Relaxed surfaces of Ru2NbLi (Fm-3m)

Miller indices refer to the conventional cell with roughly a = 6.1 Å. A slab's termination, or an adsorbate's site, needn't be the most stable one. Unless it was free, the lattice is the bulk crystal's, which may come from another functional.

A (110) slab (7 Li, 7 Nb and 14 Ru atoms), relaxed in r2SCAN:
28
Lattice="4.2956 0 0 0 6.0748 0 0 0 27.6667" pbc="T T F"
Li 0 3.037 7.102
Ru 2.148 1.519 7.422
Ru 2.148 4.556 7.422
Nb 0 0 7.562
Ru 0 1.525 9.517
Nb 2.148 3.037 9.525
Ru 0 4.549 9.517
Li 2.148 0 9.555
Nb 0 0 11.721
Ru 2.148 1.519 11.673
Li 0 3.037 11.695
Ru 2.148 4.556 11.673
Li 2.148 0 13.833
Ru 0 1.523 13.833
Nb 2.148 3.037 13.833
Ru 0 4.552 13.833
Nb 0 0 15.946
Ru 2.148 1.519 15.994
Li 0 3.037 15.971
Ru 2.148 4.556 15.994
Li 2.148 0 18.112
Ru 0 1.525 18.15
Nb 2.148 3.037 18.141
Ru 0 4.549 18.15
Nb 0 0 20.105
Ru 2.148 1.519 20.244
Ru 2.148 4.556 20.244
Li 0 3.037 20.564

A (311) slab (7 Li, 7 Nb and 14 Ru atoms), relaxed in r2SCAN with the first 10 atoms held:
28
Lattice="4.2956 0 0 -2.1478 7.1234 0 0 0 27.1435" pbc="T T F"
Li 2.148 5.828 11.511
Ru 2.148 3.238 11.969
Nb 2.148 0.648 12.427
Ru 0 5.181 12.885
Li 0 2.59 13.343
Ru 0 0 13.801
Nb 2.148 4.533 14.259
Ru 2.148 1.943 14.717
Li 0 6.476 15.174
Ru 0 3.885 15.632
Ru 2.148 2.989 7.325
Li -0.001 5.143 7.474
Ru 0 2.616 8.287
Nb -0.001 0.063 8.881
Ru 2.148 4.543 9.141
Li 2.148 1.917 9.664
Ru 0 6.429 10.029
Nb 0 3.925 10.663
Ru 0 1.285 11.004
Nb 0 1.277 16.04
Ru 2.148 5.853 16.613
Li 2.148 3.236 16.957
Ru 2.148 0.655 17.553
Nb 0 5.156 17.843
Ru 0 2.587 18.412
Li 2.148 7.106 18.996
Ru 2.148 4.384 19.258
Nb 2.148 2.077 19.571

A (111) slab (4 Li, 4 Nb and 8 Ru atoms), relaxed in r2SCAN with the first 6 atoms held:
16
Lattice="4.2956 0 0 -2.1478 3.7201 0 0 0 27.9324" pbc="T T F"
Ru 0 0 11.774
Nb 0 2.48 12.651
Ru 2.148 1.24 13.528
Li 0 0 14.405
Ru 0 2.48 15.281
Nb 2.148 1.24 16.158
Li 0 2.48 7.087
Ru 2.148 1.24 8.361
Nb 0 0 9.222
Ru 0 2.48 9.909
Li 2.148 1.24 10.914
Ru 0 0 17.05
Li 0 2.48 17.905
Ru 2.148 1.24 18.827
Nb 0 0 19.593
Ru 0 2.48 20.444

A (100) slab (10 Li, 10 Nb and 20 Ru atoms), relaxed in r2SCAN with the first 16 atoms held:
40
Lattice="6.0748 0 0 0 6.0748 0 0 0 28.4484" pbc="T T F"
Ru 1.519 1.519 11.946
Ru 4.556 1.519 11.946
Ru 1.519 4.556 11.946
Ru 4.556 4.556 11.946
Nb 0 0 13.465
Li 3.037 0 13.465
Li 0 3.037 13.465
Nb 3.037 3.037 13.465
Ru 1.519 1.519 14.984
Ru 4.556 1.519 14.984
Ru 1.519 4.556 14.984
Ru 4.556 4.556 14.984
Li 0 0 16.502
Nb 3.037 0 16.502
Nb 0 3.037 16.502
Li 3.037 3.037 16.502
Li 3.037 0 7.225
Li 0 3.037 7.22
Nb 0 0 7.539
Nb 3.037 3.037 7.539
Ru 1.517 1.52 8.837
Ru 4.558 1.52 8.837
Ru 1.517 4.555 8.837
Ru 4.558 4.555 8.837
Li 0 0 10.431
Li 3.037 3.037 10.431
Nb 3.037 0 10.492
Nb 0 3.037 10.496
Ru 1.5 1.538 18.044
Ru 4.575 1.538 18.044
Ru 1.5 4.537 18.044
Ru 4.575 4.537 18.044
Li 3.037 0 19.263
Nb 0 0 19.497
Nb 3.037 3.037 19.497
Li 0 3.037 19.827
Ru 1.807 1.231 21.009
Ru 4.268 1.231 21.009
Ru 1.807 4.844 21.009
Ru 4.268 4.844 21.009

A (210) slab (16 Li, 16 Nb and 32 Ru atoms), relaxed in r2SCAN:
64
Lattice="6.0748 0 0 0 13.5838 0 0 0 25.647" pbc="T T F"
Li 3.037 0.058 7.218
Nb 0 13.305 7.652
Ru 1.556 11.544 8.114
Ru 4.519 11.544 8.114
Ru 1.765 5.092 8.293
Ru 4.309 5.092 8.293
Li 3.037 9.348 8.441
Li 0 2.832 8.454
Nb 3.037 2.798 8.859
Nb 0 9.405 8.87
Ru 1.53 0.691 9.358
Ru 4.544 0.691 9.358
Ru 1.643 7.349 9.367
Ru 4.431 7.349 9.367
Nb 0 5.43 10.18
Li 0 12.201 10.157
Nb 3.037 12.204 10.153
Li 3.037 5.407 10.36
Ru 1.511 3.382 10.735
Ru 4.564 3.382 10.735
Ru 1.51 10.154 10.726
Ru 4.564 10.154 10.726
Li 0 8.117 11.42
Nb 0 1.338 11.457
Li 3.037 1.349 11.461
Nb 3.037 8.15 11.458
Ru 1.501 6.118 12.204
Ru 4.574 6.118 12.204
Ru 1.526 12.898 12.177
Ru 4.549 12.898 12.177
Li 0 4.076 12.831
Nb 3.037 4.074 12.845
Nb 0 10.868 12.802
Li 3.037 10.866 12.816
Ru 1.537 8.824 13.443
Ru 4.538 8.824 13.443
Ru 1.512 2.044 13.47
Ru 4.563 2.044 13.47
Li 0 0.009 14.186
Nb 3.037 0.02 14.19
Nb 0 6.792 14.189
Li 3.037 6.825 14.227
Ru 1.527 4.788 14.921
Ru 4.548 4.788 14.921
Ru 1.527 11.56 14.912
Ru 4.548 11.56 14.912
Li 0 9.535 15.287
Nb 0 2.738 15.494
Li 3.037 2.742 15.49
Nb 3.037 9.512 15.467
Ru 1.507 0.668 16.289
Ru 4.568 0.668 16.289
Ru 1.394 7.593 16.28
Ru 4.681 7.593 16.28
Nb 3.037 5.537 16.777
Nb 0 12.144 16.788
Li 0 5.594 17.206
Li 3.037 12.11 17.193
Ru 1.272 9.85 17.354
Ru 4.803 9.85 17.354
Ru 1.481 3.398 17.533
Ru 4.594 3.398 17.533
Nb 3.037 1.637 17.995
Li 0 1.3 18.429

A (331) slab (16 Li, 16 Nb and 32 Ru atoms), relaxed in r2SCAN:
64
Lattice="4.2956 0 0 0 18.7239 0 0 0 25.9293" pbc="T T F"
Li 0 3.198 7.208
Ru 2.148 1.451 7.822
Ru 0 10.776 7.851
Nb 0 0.037 8.28
Li 2.148 6.3 8.339
Nb 2.148 9.376 8.316
Ru 2.148 17.272 8.436
Ru 0 7.841 8.541
Li 0 15.696 8.478
Ru 2.148 14.292 9.115
Ru 0 5.037 9.176
Nb 2.148 3.446 9.509
Nb 0 12.759 9.525
Ru 0 2.024 9.775
Ru 2.148 11.346 9.816
Li 2.148 0.505 10.199
Li 0 9.844 10.242
Ru 0 17.738 10.512
Ru 2.148 8.364 10.566
Nb 2.148 16.203 10.8
Nb 0 6.875 10.934
Ru 2.148 5.428 11.196
Ru 0 14.779 11.161
Li 0 3.955 11.586
Li 2.148 13.307 11.553
Ru 2.148 2.483 11.907
Ru 0 11.835 11.907
Nb 0 0.971 12.314
Nb 2.148 10.327 12.342
Ru 0 8.866 12.646
Ru 2.148 18.224 12.564
Li 0 16.753 12.925
Li 2.148 7.391 13.004
Ru 2.148 15.278 13.283
Ru 0 5.92 13.366
Nb 2.148 4.449 13.615
Nb 0 13.817 13.587
Ru 0 2.937 14.022
Ru 2.148 12.309 14.022
Li 2.148 1.465 14.343
Li 0 10.837 14.377
Ru 0 18.716 14.733
Ru 2.148 9.365 14.769
Nb 2.148 17.269 14.995
Nb 0 7.941 15.129
Ru 2.148 6.406 15.417
Ru 0 15.78 15.364
Li 0 4.915 15.73
Li 2.148 14.3 15.687
Ru 0 12.798 16.113
Ru 2.148 3.396 16.154
Nb 0 1.974 16.42
Nb 2.148 11.385 16.405
Ru 2.148 0.383 16.753
Ru 0 9.852 16.814
Ru 2.148 16.303 17.388
Ru 0 6.872 17.493
Li 2.148 8.448 17.452
Nb 2.148 5.383 17.65
Nb 0 14.768 17.613
Li 0 17.844 17.59
Ru 0 3.969 18.108
Ru 2.148 13.368 18.079
Li 2.148 2.222 18.721

A (221) slab (11 Li, 11 Nb and 22 Ru atoms), relaxed in r2SCAN:
44
Lattice="4.2956 0 0 0 12.8867 0 0 0 25.9172" pbc="T T F"
Ru 2.148 1.45 7.525
Li 2.148 6.591 7.661
Nb 0 0.097 8.104
Ru 0 4.942 8.453
Li 0 9.906 8.501
Ru 2.148 11.473 8.473
Nb 2.148 3.568 9.023
Ru 0 2.177 9.44
Ru 2.148 8.686 9.398
Nb 0 7.115 9.911
Li 2.148 0.731 9.985
Ru 2.148 5.768 10.349
Ru 0 12.183 10.441
Nb 2.148 10.72 10.928
Li 0 4.314 10.96
Ru 0 9.309 11.353
Ru 2.148 2.875 11.473
Li 2.148 7.882 11.898
Nb 0 1.411 12.051
Ru 0 6.452 12.416
Ru 2.148 12.878 12.463
Nb 2.148 5.011 12.959
Li 0 11.455 12.959
Ru 0 3.571 13.501
Ru 2.148 10.032 13.455
Nb 0 8.612 13.866
Li 2.148 2.141 14.019
Ru 2.148 7.148 14.444
Ru 0 0.714 14.564
Li 0 5.709 14.957
Nb 2.148 12.189 14.989
Ru 0 10.727 15.476
Ru 2.148 4.255 15.568
Li 2.148 9.292 15.933
Nb 0 2.908 16.006
Ru 2.148 1.337 16.519
Ru 0 7.846 16.477
Nb 2.148 6.455 16.894
Li 0 0.117 17.416
Ru 2.148 11.437 17.444
Ru 0 5.081 17.464
Nb 0 9.926 17.813
Li 2.148 3.432 18.256
Ru 2.148 8.573 18.393

A (211) slab (9 Li, 9 Nb and 18 Ru atoms), relaxed in r2SCAN:
36
Lattice="4.2956 0 0 0 10.5219 0 0 0 24.7002" pbc="T T F"
Li 2.148 8.836 7.102
Ru 2.148 1.029 7.462
Nb 2.148 3.521 7.619
Ru 2.148 6.194 7.572
Ru 0 7.784 8.527
Ru 0 2.61 8.619
Li 0 5.229 8.622
Nb 0 10.491 8.678
Ru 2.148 9.641 9.776
Li 2.148 1.743 9.915
Ru 2.148 4.374 9.879
Nb 2.148 7.052 9.862
Ru 0 0.86 11.109
Ru 0 6.129 11.101
Li 0 8.763 11.055
Nb 0 3.52 11.186
Ru 2.148 7.916 12.339
Nb 2.148 0 12.35
Ru 2.148 2.606 12.361
Li 2.148 5.261 12.35
Nb 0 7.002 13.514
Li 0 1.759 13.646
Ru 0 4.393 13.599
Ru 0 9.662 13.591
Nb 2.148 3.47 14.838
Ru 2.148 6.148 14.821
Li 2.148 8.779 14.785
Ru 2.148 0.881 14.924
Nb 0 0.031 16.022
Li 0 5.293 16.078
Ru 0 7.912 16.081
Ru 0 2.738 16.173
Ru 2.148 4.328 17.128
Nb 2.148 7.001 17.081
Ru 2.148 9.492 17.239
Li 2.148 1.686 17.598
